Relaxed structures from a DFT study of these cases:
- a single Ta adatom on α-cristobalite SiO2(101) with 4.9 single silanols per nm²
- a 2-atom Ta cluster on α-cristobalite SiO2(101) with 4.9 single silanols per nm²
- a 3-atom Ta cluster on α-cristobalite SiO2(101) with 4.9 single silanols per nm²
- a 4-atom Ta cluster on α-cristobalite SiO2(101) with 4.9 single silanols per nm²
- a 5-atom Ta cluster on α-cristobalite SiO2(101) with 4.9 single silanols per nm²
- a 6-atom Ta cluster on α-cristobalite SiO2(101) with 4.9 single silanols per nm²

They can include metastable forms and reference structures, such as a clean host or a free molecule. Learned potentials proposed many of the starting structures, and made any amorphous part.

A slab (H16O64Si32Ta4), relaxed in r2SCAN+rVV10 with the first 40 atoms held:
116
Lattice="12.8567 0 0 -2.0524 12.6918 0 0 0 26.8" pbc="T T F"
H 7.08 2.814 2
H 3.353 5.987 2
H -0.375 9.16 2
H 8.755 12.333 2
H 1.73 0.184 2.474
H 10.859 3.357 2.474
H 7.132 6.53 2.474
H 3.405 9.703 2.474
O 5.86 1.102 3.332
O 2.133 4.275 3.332
O 11.262 7.448 3.332
O 7.535 10.621 3.332
Si 6.589 2.542 3.355
Si 2.862 5.715 3.355
Si -0.866 8.888 3.355
Si 8.264 12.061 3.355
Si 2.254 0.294 3.843
O 9.267 0.518 3.774
Si 11.383 3.467 3.843
O 5.539 3.691 3.774
Si 7.656 6.64 3.843
O 1.812 6.864 3.774
Si 3.929 9.813 3.843
O 10.941 10.037 3.774
O 0 2.816 3.898
O 9.129 5.989 3.898
O 5.402 9.162 3.898
O 1.675 12.335 3.898
Si 5.232 0.017 4.345
O 2.383 1.84 4.29
Si 1.505 3.19 4.345
O 11.512 5.013 4.29
Si 10.634 6.363 4.345
O 7.785 8.186 4.29
Si 6.907 9.536 4.345
O 4.058 11.359 4.29
O 7.806 2.578 4.414
O 4.078 5.75 4.414
O 0.351 8.923 4.414
O 9.48 12.096 4.414
Si 9.112 1.724 4.844
Si 5.376 4.888 4.837
Si 1.644 8.066 4.842
O 10.407 2.685 4.857
O 6.673 5.851 4.865
O 2.956 9.012 4.869
Si 10.783 11.237 4.855
O -0.773 12.194 4.86
O 1.584 3.877 5.799
O 10.564 7.054 5.824
O 6.918 10.075 5.847
O 5.275 0.609 5.856
O 8.986 1.148 6.34
O 5.19 4.227 6.297
O 1.385 7.486 6.324
O 10.634 10.665 6.359
O 0.236 2.179 7.21
Si 0.97 3.615 7.26
Si 6.369 10.049 7.349
Si 4.74 0.432 7.368
O 9.258 5.476 7.398
Si 10.045 6.888 7.357
O 5.396 11.322 7.508
O 1.918 11.708 7.479
O -0.079 4.781 7.622
O 3.735 1.651 7.704
O 5.576 8.678 7.728
Si 9.568 1.43 7.828
Si 5.794 4.479 7.77
O 3.499 7.017 7.78
Si 2.005 7.639 7.804
O 9.074 8.062 7.915
Si -1.642 10.895 7.858
O 11.027 0.775 8.038
O 7.252 3.834 7.958
O 5.957 6.081 7.981
O -0.182 10.221 8.034
O 9.71 3.007 8.131
O 2.178 9.182 8.242
O -1.468 12.467 8.186
Si 12.571 1.127 8.328
O 11.339 6.877 8.329
Si 4.979 7.311 8.313
O 7.634 10.241 8.327
O 2.156 3.654 8.36
Si 8.753 4.29 8.37
Si 1.343 10.551 8.437
O 5.926 0.489 8.474
Si -0.284 5.93 8.746
Si 5.255 12.369 8.746
O 8.527 0.729 8.832
Si 3.48 2.834 8.78
O 4.761 3.83 8.835
O 1.062 6.839 8.84
O 10.215 10.207 8.907
Si 8.861 9.32 8.95
O -0.101 1.79 9.804
O 8.722 4.756 9.918
O 4.877 7.214 9.981
O 1.544 11.07 9.982
O 5.262 11.517 10.102
H 0.778 1.725 10.196
O 3.119 2.234 10.248
O -0.676 5.258 10.17
H 9.543 5.041 10.333
H 5.646 6.705 10.311
H -0.35 4.371 10.351
O 8.368 9.061 10.443
H 3.76 1.667 10.684
H 1.26 10.462 10.679
Ta 6.654 10.05 10.967
Ta 4.017 10.668 11.569
Ta 4.863 8.427 11.834
H 2.963 9.215 12.242
Ta 5.77 10.425 13.341
H 5.262 8.653 13.678

A slab (H16O64Si32Ta4), relaxed in PBEsol with the first 40 atoms held:
116
Lattice="12.8567 0 0 -2.0524 12.6918 0 0 0 26.8" pbc="T T F"
H 7.08 2.814 2
H 3.353 5.987 2
H -0.375 9.16 2
H 8.755 12.333 2
H 1.73 0.184 2.474
H 10.859 3.357 2.474
H 7.132 6.53 2.474
H 3.405 9.703 2.474
O 5.86 1.102 3.332
O 2.133 4.275 3.332
O 11.262 7.448 3.332
O 7.535 10.621 3.332
Si 6.589 2.542 3.355
Si 2.862 5.715 3.355
Si -0.866 8.888 3.355
Si 8.264 12.061 3.355
Si 2.254 0.294 3.843
O 9.267 0.518 3.774
Si 11.383 3.467 3.843
O 5.539 3.691 3.774
Si 7.656 6.64 3.843
O 1.812 6.864 3.774
Si 3.929 9.813 3.843
O 10.941 10.037 3.774
O 0 2.816 3.898
O 9.129 5.989 3.898
O 5.402 9.162 3.898
O 1.675 12.335 3.898
Si 5.232 0.017 4.345
O 2.383 1.84 4.29
Si 1.505 3.19 4.345
O 11.512 5.013 4.29
Si 10.634 6.363 4.345
O 7.785 8.186 4.29
Si 6.907 9.536 4.345
O 4.058 11.359 4.29
O 7.806 2.578 4.414
O 4.078 5.75 4.414
O 0.351 8.923 4.414
O 9.48 12.096 4.414
Si 5.375 4.89 4.842
Si 9.106 1.718 4.858
O 10.417 2.67 4.882
O 6.68 5.849 4.886
Si 1.648 8.064 4.852
O 2.962 9.015 4.88
Si 10.787 11.237 4.871
O -0.768 12.201 4.878
O 5.277 0.684 5.826
O 10.713 7.004 5.836
O 1.554 3.801 5.86
O 6.888 10.082 5.878
O 5.128 4.244 6.308
O 1.414 7.463 6.332
O 8.891 1.124 6.351
O 10.64 10.694 6.393
Si 4.693 0.386 7.301
O 9.367 5.304 7.254
Si 10.139 6.734 7.334
O 1.884 11.656 7.265
Si 1.004 3.647 7.379
Si 6.354 9.899 7.395
O 0.256 2.211 7.475
O 5.539 8.507 7.591
O 3.619 1.533 7.728
O 9.086 7.933 7.676
O 5.351 11.124 7.739
Si 9.51 1.315 7.842
O 7.302 3.777 7.772
Si 5.828 4.411 7.756
O 0.08 4.891 7.781
Si 1.985 7.693 7.828
O 10.981 0.647 7.923
O 3.421 6.92 7.928
Si -1.663 10.873 7.92
O 5.909 5.981 8.14
O 2.281 9.253 8.149
O -0.179 10.24 8.097
O 9.688 2.875 8.239
Si 8.768 4.224 8.304
O 5.88 0.459 8.403
Si 4.932 7.242 8.381
O 7.586 9.961 8.443
Si 1.376 10.582 8.38
O -1.552 12.431 8.366
Si 12.455 1.086 8.454
O 2.269 3.671 8.46
O 11.254 6.75 8.494
Si 3.567 2.744 8.783
O 4.937 3.583 8.83
Si 8.899 9.073 8.818
Si 5.149 12.31 8.828
O 8.51 0.571 8.89
O 0.863 7.165 8.873
O 10.187 10.058 8.895
Si -0.347 5.832 9.099
H 11.368 3.584 9.548
O 8.659 4.8 9.818
O 11.329 4.517 9.866
O 1.577 11.146 9.894
O 12.283 1.688 9.956
O 4.881 7.474 10.042
H 9.578 4.832 10.185
H 2.487 11.121 10.246
O 3.191 2.281 10.336
O 8.545 8.441 10.281
O 4.767 11.734 10.312
H 0.108 2.297 10.359
H 5.758 7.618 10.454
H 9.174 7.793 10.64
H 3.897 1.897 10.885
Ta 2.098 4.347 10.946
H 5.481 11.381 10.864
Ta 1.08 6.944 11.037
Ta 3.409 6.328 11.442
Ta -0.243 4.913 11.488

A slab (H16O64Si32Ta4), relaxed in rev-vdW-DF2 with the first 40 atoms held:
116
Lattice="12.8567 0 0 -2.0524 12.6918 0 0 0 26.8" pbc="T T F"
H 7.08 2.814 2
H 3.353 5.987 2
H -0.375 9.16 2
H 8.755 12.333 2
H 1.73 0.184 2.474
H 10.859 3.357 2.474
H 7.132 6.53 2.474
H 3.405 9.703 2.474
O 5.86 1.102 3.332
O 2.133 4.275 3.332
O 11.262 7.448 3.332
O 7.535 10.621 3.332
Si 6.589 2.542 3.355
Si 2.862 5.715 3.355
Si -0.866 8.888 3.355
Si 8.264 12.061 3.355
Si 2.254 0.294 3.843
O 9.267 0.518 3.774
Si 11.383 3.467 3.843
O 5.539 3.691 3.774
Si 7.656 6.64 3.843
O 1.812 6.864 3.774
Si 3.929 9.813 3.843
O 10.941 10.037 3.774
O 0 2.816 3.898
O 9.129 5.989 3.898
O 5.402 9.162 3.898
O 1.675 12.335 3.898
Si 5.232 0.017 4.345
O 2.383 1.84 4.29
Si 1.505 3.19 4.345
O 11.512 5.013 4.29
Si 10.634 6.363 4.345
O 7.785 8.186 4.29
Si 6.907 9.536 4.345
O 4.058 11.359 4.29
O 7.806 2.578 4.414
O 4.078 5.75 4.414
O 0.351 8.923 4.414
O 9.48 12.096 4.414
Si 5.373 4.886 4.849
Si 9.104 1.715 4.865
O 10.418 2.669 4.892
O 6.682 5.847 4.895
Si 1.648 8.061 4.856
O 2.963 9.017 4.89
Si 10.785 11.234 4.875
O -0.767 12.2 4.889
O 5.274 0.69 5.83
O 10.71 7.004 5.841
O 1.543 3.824 5.853
O 6.905 10.11 5.87
O 5.114 4.232 6.312
O 1.419 7.439 6.332
O 8.882 1.105 6.354
O 10.624 10.665 6.39
Si 4.683 0.391 7.305
O 9.371 5.298 7.279
Si 10.133 6.739 7.342
O 1.875 11.655 7.264
Si 0.996 3.656 7.374
Si 6.344 9.903 7.377
O 0.25 2.209 7.457
O 5.548 8.489 7.52
O 3.606 1.534 7.741
O 7.301 3.741 7.749
O 9.068 7.936 7.679
O 5.321 11.116 7.724
Si 9.515 1.289 7.844
Si 5.829 4.394 7.759
O 0.059 4.888 7.803
Si 2.009 7.673 7.822
O 10.989 0.616 7.907
O 3.444 6.896 7.938
Si -1.657 10.845 7.911
O 5.939 5.97 8.133
O 2.305 9.241 8.129
O -0.177 10.19 8.071
O 9.697 2.853 8.239
Si 8.762 4.194 8.303
O -1.518 12.414 8.331
O 5.871 0.456 8.416
Si 12.47 1.061 8.424
O 2.26 3.684 8.446
Si 4.965 7.24 8.362
Si 1.376 10.558 8.363
O 11.248 6.773 8.509
O 7.561 9.962 8.451
Si 3.544 2.756 8.793
O 4.924 3.59 8.844
Si 8.881 9.078 8.825
Si 5.138 12.295 8.832
O 8.514 0.542 8.895
O 0.89 7.154 8.878
O 10.18 10.058 8.904
Si -0.352 5.85 9.115
H 11.393 3.581 9.604
O 8.597 4.754 9.825
O 12.291 1.643 9.941
O 11.338 4.516 9.907
O 1.547 11.111 9.891
O 4.944 7.523 10.017
H 9.481 4.819 10.248
O 8.523 8.442 10.291
H 2.443 11.069 10.273
O 4.768 11.697 10.314
H 0.15 2.156 10.386
O 3.176 2.3 10.353
H 5.827 7.686 10.409
H 9.19 7.865 10.701
H 3.867 1.849 10.87
H 5.488 11.35 10.864
Ta 2.124 4.412 11.142
Ta 1.09 7.015 11.059
Ta 3.439 6.42 11.524
Ta -0.256 4.996 11.554

A slab (H16O64Si32Ta4), relaxed in PBEsol with the first 40 atoms held:
116
Lattice="12.8567 0 0 -2.0524 12.6918 0 0 0 26.8" pbc="T T F"
H 7.08 2.814 2
H 3.353 5.987 2
H -0.375 9.16 2
H 8.755 12.333 2
H 1.73 0.184 2.474
H 10.859 3.357 2.474
H 7.132 6.53 2.474
H 3.405 9.703 2.474
O 5.86 1.102 3.332
O 2.133 4.275 3.332
O 11.262 7.448 3.332
O 7.535 10.621 3.332
Si 6.589 2.542 3.355
Si 2.862 5.715 3.355
Si -0.866 8.888 3.355
Si 8.264 12.061 3.355
Si 2.254 0.294 3.843
O 9.267 0.518 3.774
Si 11.383 3.467 3.843
O 5.539 3.691 3.774
Si 7.656 6.64 3.843
O 1.812 6.864 3.774
Si 3.929 9.813 3.843
O 10.941 10.037 3.774
O 0 2.816 3.898
O 9.129 5.989 3.898
O 5.402 9.162 3.898
O 1.675 12.335 3.898
Si 5.232 0.017 4.345
O 2.383 1.84 4.29
Si 1.505 3.19 4.345
O 11.512 5.013 4.29
Si 10.634 6.363 4.345
O 7.785 8.186 4.29
Si 6.907 9.536 4.345
O 4.058 11.359 4.29
O 7.806 2.578 4.414
O 4.078 5.75 4.414
O 0.351 8.923 4.414
O 9.48 12.096 4.414
Si 9.104 1.716 4.865
O 10.415 2.671 4.882
Si 5.386 4.895 4.857
O 6.687 5.856 4.88
Si 1.654 8.063 4.884
O 2.96 9.022 4.88
Si 10.776 11.239 4.863
O -0.763 12.181 4.886
O 5.165 0.688 5.794
O 10.686 6.993 5.832
O 6.857 10.212 5.831
O 1.653 3.774 5.862
O 8.871 1.16 6.372
O 5.257 4.328 6.377
O 1.503 7.536 6.425
O 10.493 10.697 6.367
O 0.375 1.97 7.247
O 9.266 5.231 7.209
Si 4.736 0.344 7.303
Si 10.064 6.651 7.279
O 5.55 8.494 7.283
Si 6.293 9.954 7.333
Si 1.112 3.418 7.354
O 2.123 11.521 7.455
O 0.005 4.566 7.688
O 9.019 7.818 7.67
O 3.604 1.397 7.769
O -0.241 10.228 7.81
O 10.986 0.703 7.888
Si 9.489 1.3 7.87
Si 5.741 4.506 7.911
Si 11.1 10.795 7.872
O 5.279 11.088 7.886
Si 1.957 7.648 7.994
O 6.155 0.61 8.086
O 3.471 7.112 8.233
O 9.613 2.857 8.326
O 7.219 3.868 8.256
O 7.57 9.938 8.345
Si 12.486 1.049 8.364
Si 8.802 4.247 8.424
O 5.821 6.059 8.36
O 11.265 6.614 8.365
Si 5.029 7.481 8.444
Si 1.212 10.585 8.436
O -1.654 12.309 8.448
O 2.233 3.435 8.543
O 1.983 9.166 8.56
O 4.814 3.539 8.845
Si -0.299 5.718 8.783
Si 8.815 8.999 8.764
O 8.597 0.489 8.947
O 0.966 6.729 8.903
O 10.167 9.896 8.864
Si 3.422 2.398 9.087
Si 5.158 12.29 9.059
H 2.255 0.33 9.79
O 12.517 1.826 9.808
Ta 5.903 1.892 9.918
O 9.081 4.985 9.859
O 5.352 8.199 9.896
O 0.935 11.322 9.865
O 2.271 1.286 10.093
H 10.027 4.965 10.136
H 0.584 1.73 10.168
H -0.547 4.022 10.202
O -0.744 4.984 10.186
H 6.305 8.134 10.15
O 8.36 8.305 10.187
H 5.332 10.201 10.234
H 8.703 7.402 10.33
O 5.373 11.172 10.436
H 1.702 11.726 10.417
Ta 3.877 12.394 11.432
Ta 3.936 1.417 11.492
Ta 6.331 1.953 12.441

A slab (H16O64Si32Ta4), relaxed in rev-vdW-DF2 with the first 40 atoms held:
116
Lattice="12.8567 0 0 -2.0524 12.6918 0 0 0 26.8" pbc="T T F"
H 7.08 2.814 2
H 3.353 5.987 2
H -0.375 9.16 2
H 8.755 12.333 2
H 1.73 0.184 2.474
H 10.859 3.357 2.474
H 7.132 6.53 2.474
H 3.405 9.703 2.474
O 5.86 1.102 3.332
O 2.133 4.275 3.332
O 11.262 7.448 3.332
O 7.535 10.621 3.332
Si 6.589 2.542 3.355
Si 2.862 5.715 3.355
Si -0.866 8.888 3.355
Si 8.264 12.061 3.355
Si 2.254 0.294 3.843
O 9.267 0.518 3.774
Si 11.383 3.467 3.843
O 5.539 3.691 3.774
Si 7.656 6.64 3.843
O 1.812 6.864 3.774
Si 3.929 9.813 3.843
O 10.941 10.037 3.774
O 0 2.816 3.898
O 9.129 5.989 3.898
O 5.402 9.162 3.898
O 1.675 12.335 3.898
Si 5.232 0.017 4.345
O 2.383 1.84 4.29
Si 1.505 3.19 4.345
O 11.512 5.013 4.29
Si 10.634 6.363 4.345
O 7.785 8.186 4.29
Si 6.907 9.536 4.345
O 4.058 11.359 4.29
O 7.806 2.578 4.414
O 4.078 5.75 4.414
O 0.351 8.923 4.414
O 9.48 12.096 4.414
Si 9.101 1.715 4.866
O 10.416 2.668 4.894
Si 5.386 4.895 4.858
O 6.688 5.86 4.888
Si 1.65 8.061 4.882
O 2.961 9.02 4.891
Si 10.774 11.233 4.87
O -0.762 12.181 4.895
O 5.199 0.655 5.837
O 10.661 6.992 5.839
O 6.938 10.203 5.828
O 1.62 3.784 5.864
O 8.83 1.141 6.365
O 5.257 4.299 6.362
O 1.454 7.5 6.4
O 10.491 10.657 6.363
O 0.271 2.006 7.237
O 9.217 5.247 7.238
O 5.507 8.499 7.229
Si 4.633 0.378 7.329
Si 1.026 3.451 7.346
Si 10.019 6.673 7.289
Si 6.307 9.919 7.29
O 1.946 11.574 7.416
O -0.08 4.619 7.655
O 8.969 7.848 7.67
O 5.282 11.106 7.706
O 3.578 1.506 7.787
O 10.935 0.638 7.879
Si 9.463 1.293 7.857
Si 5.715 4.535 7.898
O -0.286 10.132 7.88
Si 11.079 10.77 7.878
Si 1.949 7.625 7.955
O 3.454 7.03 8.126
O 5.941 0.51 8.325
Si 12.44 1.027 8.347
O 9.592 2.849 8.305
O 7.169 3.843 8.28
O 5.885 6.105 8.281
Si 8.757 4.233 8.434
O 11.208 6.654 8.395
Si 4.991 7.463 8.382
O 7.494 9.92 8.403
Si 1.185 10.546 8.436
O -1.643 12.31 8.382
O 2.05 9.168 8.463
O 2.111 3.478 8.562
O 4.683 3.728 8.842
Si -0.341 5.758 8.784
Si 8.775 9.002 8.803
Si 5.127 12.269 8.843
O 8.513 0.497 8.921
O 0.935 6.764 8.894
O 10.104 9.933 8.883
Si 3.384 2.533 9.107
H 2.146 0.312 9.832
O 12.411 1.758 9.811
O 5.186 8.192 9.848
O 9.019 4.932 9.892
O 0.962 11.211 9.906
O 2.144 1.255 10.126
H 0.464 1.674 10.206
H 9.949 4.905 10.204
O -0.751 5.035 10.204
H 6.093 8.138 10.213
O 8.359 8.318 10.237
H 4.84 10.445 10.201
Ta 5.797 2.266 10.284
H -0.498 4.094 10.279
O 4.858 11.43 10.27
H 8.733 7.44 10.431
H 1.665 11.718 10.422
Ta 3.639 1.668 11.596
Ta 5.69 0.113 11.736
Ta 5.899 2.418 12.798

A slab (H16O64Si32Ta5, net moment 1 μB), relaxed in r2SCAN+rVV10 with the first 40 atoms held:
117
Lattice="12.8567 0 0 -2.0524 12.6918 0 0 0 26.8" pbc="T T F"
H 7.08 2.814 2
H 3.353 5.987 2
H -0.375 9.16 2
H 8.755 12.333 2
H 1.73 0.184 2.474
H 10.859 3.357 2.474
H 7.132 6.53 2.474
H 3.405 9.703 2.474
O 5.86 1.102 3.332
O 2.133 4.275 3.332
O 11.262 7.448 3.332
O 7.535 10.621 3.332
Si 6.589 2.542 3.355
Si 2.862 5.715 3.355
Si -0.866 8.888 3.355
Si 8.264 12.061 3.355
Si 2.254 0.294 3.843
O 9.267 0.518 3.774
Si 11.383 3.467 3.843
O 5.539 3.691 3.774
Si 7.656 6.64 3.843
O 1.812 6.864 3.774
Si 3.929 9.813 3.843
O 10.941 10.037 3.774
O 0 2.816 3.898
O 9.129 5.989 3.898
O 5.402 9.162 3.898
O 1.675 12.335 3.898
Si 5.232 0.017 4.345
O 2.383 1.84 4.29
Si 1.505 3.19 4.345
O 11.512 5.013 4.29
Si 10.634 6.363 4.345
O 7.785 8.186 4.29
Si 6.907 9.536 4.345
O 4.058 11.359 4.29
O 7.806 2.578 4.414
O 4.078 5.75 4.414
O 0.351 8.923 4.414
O 9.48 12.096 4.414
Si 5.374 4.891 4.846
Si 1.655 8.07 4.807
Si 9.104 1.721 4.856
O 10.412 2.667 4.867
O 6.676 5.848 4.865
O 2.95 9.033 4.865
Si 10.783 11.235 4.869
O -0.771 12.191 4.865
O 5.185 0.629 5.842
O 1.459 3.86 5.815
O 10.74 6.978 5.836
O 6.937 10.178 5.826
O 1.49 7.352 6.222
O 5.158 4.301 6.333
O 8.895 1.165 6.363
O 10.651 10.674 6.389
O 9.405 5.23 7.224
Si 0.973 3.575 7.332
Si 10.179 6.652 7.318
O 5.616 8.503 7.346
Si 6.383 9.927 7.312
Si 4.697 0.454 7.369
O 0.437 2.036 7.355
O 1.911 11.715 7.555
Si 2.065 7.569 7.691
O 9.103 7.827 7.652
O 5.35 11.09 7.723
O 3.677 1.614 7.812
Si 5.795 4.47 7.81
O 11.009 0.735 7.883
Si 9.508 1.321 7.858
O 7.258 3.813 7.86
O -0.173 4.555 7.879
O 3.56 6.973 7.927
Si -1.698 10.793 7.933
O 2.171 9.153 7.961
O -0.203 10.206 8.14
O 5.982 6.039 8.18
O 5.996 0.549 8.321
O 9.601 2.855 8.347
O 2.272 3.777 8.279
Si 8.747 4.233 8.32
Si 5.068 7.347 8.315
Si 12.512 1.052 8.371
O 7.605 9.918 8.364
Si 1.358 10.464 8.397
O -1.622 12.33 8.416
O 11.308 6.665 8.468
O 1.087 6.672 8.589
Si 3.477 2.856 8.836
Si 8.863 8.973 8.759
Si 5.159 12.298 8.787
O 8.575 0.464 8.874
O 4.822 3.757 8.876
O 10.161 9.931 8.874
Si -0.364 5.687 9.104
O 12.42 1.754 9.845
O 8.712 4.958 9.775
H 11.478 3.608 9.871
O 5.22 7.868 9.907
O 1.692 10.692 10.017
O 11.34 4.544 10.116
H 9.597 4.889 10.19
H 6.158 7.969 10.167
O 8.403 8.263 10.162
H 2.54 11.155 10.164
O 4.644 11.705 10.219
H 0.396 1.92 10.308
O 3.087 2.282 10.299
H 8.697 7.348 10.275
Ta 1.813 6.413 10.542
H 5.131 11.006 10.664
H 2.807 2.963 10.936
Ta 1.744 8.849 11.504
Ta -0.103 5.124 11.622
Ta 3.846 7.549 11.696
Ta -0.294 7.513 11.963

A slab (H16O64Si32Ta5, net moment 1 μB), relaxed in r2SCAN+rVV10 with the first 40 atoms held:
117
Lattice="12.8567 0 0 -2.0524 12.6918 0 0 0 26.8" pbc="T T F"
H 7.08 2.814 2
H 3.353 5.987 2
H -0.375 9.16 2
H 8.755 12.333 2
H 1.73 0.184 2.474
H 10.859 3.357 2.474
H 7.132 6.53 2.474
H 3.405 9.703 2.474
O 5.86 1.102 3.332
O 2.133 4.275 3.332
O 11.262 7.448 3.332
O 7.535 10.621 3.332
Si 6.589 2.542 3.355
Si 2.862 5.715 3.355
Si -0.866 8.888 3.355
Si 8.264 12.061 3.355
Si 2.254 0.294 3.843
O 9.267 0.518 3.774
Si 11.383 3.467 3.843
O 5.539 3.691 3.774
Si 7.656 6.64 3.843
O 1.812 6.864 3.774
Si 3.929 9.813 3.843
O 10.941 10.037 3.774
O 0 2.816 3.898
O 9.129 5.989 3.898
O 5.402 9.162 3.898
O 1.675 12.335 3.898
Si 5.232 0.017 4.345
O 2.383 1.84 4.29
Si 1.505 3.19 4.345
O 11.512 5.013 4.29
Si 10.634 6.363 4.345
O 7.785 8.186 4.29
Si 6.907 9.536 4.345
O 4.058 11.359 4.29
O 7.806 2.578 4.414
O 4.078 5.75 4.414
O 0.351 8.923 4.414
O 9.48 12.096 4.414
Si 9.106 1.719 4.855
O 10.409 2.673 4.866
Si 5.379 4.893 4.85
O 6.681 5.849 4.863
Si 1.648 8.059 4.855
O 2.949 9.021 4.868
Si 10.771 11.233 4.86
O -0.773 12.182 4.87
O 5.27 0.641 5.832
O 1.492 3.865 5.809
O 10.685 7.04 5.808
O 6.922 10.255 5.776
O 5.214 4.313 6.349
O 1.467 7.456 6.349
O 8.922 1.164 6.365
O 10.54 10.671 6.372
O 9.406 5.255 7.205
O 5.767 8.43 7.227
Si 4.754 0.35 7.327
O 0.306 2.076 7.283
Si 1.015 3.538 7.315
Si 10.192 6.675 7.293
Si 6.432 9.902 7.26
O 1.993 11.586 7.358
O 5.357 10.998 7.748
O 3.697 1.471 7.773
Si 5.815 4.481 7.844
Si 2.082 7.595 7.837
O 9.147 7.813 7.805
Si 9.51 1.293 7.87
O -0.028 4.614 7.886
O 3.598 7.061 7.911
O -0.21 10.199 7.855
Si -1.698 10.817 7.861
O 11.004 0.691 7.957
O 7.298 3.854 7.962
O 7.733 9.997 8.197
Si 12.528 1.051 8.348
O 2.318 3.579 8.256
Si 8.823 4.237 8.309
O 5.944 6.029 8.275
O 11.422 6.623 8.321
Si 5.118 7.416 8.319
O 2.144 9.151 8.289
Si 1.292 10.509 8.329
O -1.57 12.347 8.334
O 5.983 0.419 8.367
O 9.621 2.837 8.352
Si 3.552 2.711 8.8
O 4.86 3.658 8.849
Si 8.856 9.026 8.834
Si 5.185 12.199 8.82
O 8.553 0.447 8.861
O 1.181 6.783 8.92
O 10.207 10.005 8.945
Si -0.116 5.662 9.166
O 9.019 5.059 9.726
O -0.174 1.747 9.821
O 5.193 8.106 9.788
O 1.317 11.148 9.869
H 2.125 11.624 10.124
H 0.598 3.6 10.197
H 6.088 8.172 10.162
O 8.092 8.619 10.228
O 3.28 2.076 10.267
O 4.792 11.601 10.276
O 0.837 4.534 10.351
Ta 10.874 6.783 10.475
H 5.02 10.687 10.469
H 0.015 1.155 10.556
H 9.011 4.578 10.563
H 8.646 8.156 10.912
H 3.336 2.667 11.021
Ta 0.538 7.738 10.96
Ta 11.063 9.23 11.041
Ta 0.307 10.128 11.626
Ta -0.304 5.549 11.789

A slab (H16O64Si32Ta5, net moment 1 μB), relaxed in r2SCAN+rVV10 with the first 40 atoms held:
117
Lattice="12.8567 0 0 -2.0524 12.6918 0 0 0 26.8" pbc="T T F"
H 7.08 2.814 2
H 3.353 5.987 2
H -0.375 9.16 2
H 8.755 12.333 2
H 1.73 0.184 2.474
H 10.859 3.357 2.474
H 7.132 6.53 2.474
H 3.405 9.703 2.474
O 5.86 1.102 3.332
O 2.133 4.275 3.332
O 11.262 7.448 3.332
O 7.535 10.621 3.332
Si 6.589 2.542 3.355
Si 2.862 5.715 3.355
Si -0.866 8.888 3.355
Si 8.264 12.061 3.355
Si 2.254 0.294 3.843
O 9.267 0.518 3.774
Si 11.383 3.467 3.843
O 5.539 3.691 3.774
Si 7.656 6.64 3.843
O 1.812 6.864 3.774
Si 3.929 9.813 3.843
O 10.941 10.037 3.774
O 0 2.816 3.898
O 9.129 5.989 3.898
O 5.402 9.162 3.898
O 1.675 12.335 3.898
Si 5.232 0.017 4.345
O 2.383 1.84 4.29
Si 1.505 3.19 4.345
O 11.512 5.013 4.29
Si 10.634 6.363 4.345
O 7.785 8.186 4.29
Si 6.907 9.536 4.345
O 4.058 11.359 4.29
O 7.806 2.578 4.414
O 4.078 5.75 4.414
O 0.351 8.923 4.414
O 9.48 12.096 4.414
Si 9.102 1.72 4.845
Si 5.372 4.891 4.831
Si 1.65 8.064 4.842
O 10.411 2.667 4.867
O 6.675 5.846 4.869
O 2.953 9.021 4.862
Si 10.782 11.238 4.857
O -0.774 12.198 4.863
O 5.277 0.678 5.821
O 1.523 3.809 5.847
O 10.711 7.001 5.828
O 6.91 10.12 5.851
O 8.878 1.124 6.326
O 5.119 4.257 6.292
O 1.473 7.439 6.311
O 10.617 10.683 6.364
O 9.365 5.286 7.217
O 1.868 11.662 7.242
Si 4.697 0.374 7.288
Si 10.123 6.716 7.309
Si 6.35 9.9 7.345
Si 0.995 3.643 7.364
O 5.554 8.493 7.447
O 0.285 2.194 7.482
O 9.066 7.905 7.649
O 3.636 1.521 7.721
O 7.285 3.782 7.729
Si 5.821 4.422 7.733
O 5.341 11.104 7.709
O 10.98 0.66 7.849
Si 9.504 1.303 7.806
O 0.059 4.853 7.809
Si 2.002 7.686 7.813
Si -1.683 10.844 7.88
O 3.45 6.957 7.996
O -0.198 10.223 8.021
O 5.906 5.986 8.117
O 2.26 9.255 8.099
O 9.655 2.859 8.21
Si 8.753 4.209 8.254
Si 4.986 7.285 8.341
Si 1.347 10.568 8.32
O -1.578 12.398 8.325
O 5.882 0.421 8.385
Si 12.446 1.058 8.408
O 2.289 3.686 8.389
O 7.565 9.929 8.406
O 11.227 6.72 8.469
Si 3.562 2.753 8.733
O 8.516 0.539 8.838
O 4.917 3.603 8.796
O 0.852 7.159 8.811
Si 8.878 9.051 8.774
O 10.17 10.022 8.845
Si 5.156 12.286 8.8
Si -0.384 5.815 9.1
H 11.327 3.584 9.588
O 8.618 4.802 9.753
O 1.507 11.123 9.837
O 12.225 1.618 9.912
O 11.318 4.506 9.894
O 5.074 7.637 9.968
H 9.499 4.844 10.166
O 8.517 8.415 10.229
O 3.163 2.344 10.287
H 5.978 7.754 10.302
H 2.358 10.985 10.268
O 4.823 11.699 10.279
H 0.038 2.127 10.406
H 9.145 7.794 10.611
H 3.78 1.86 10.845
H 5.55 11.389 10.823
Ta 2.161 4.397 10.957
Ta 1.023 7.108 10.969
Ta 3.416 6.579 11.381
Ta -0.232 5.035 11.547
Ta 1.854 5.629 13.188
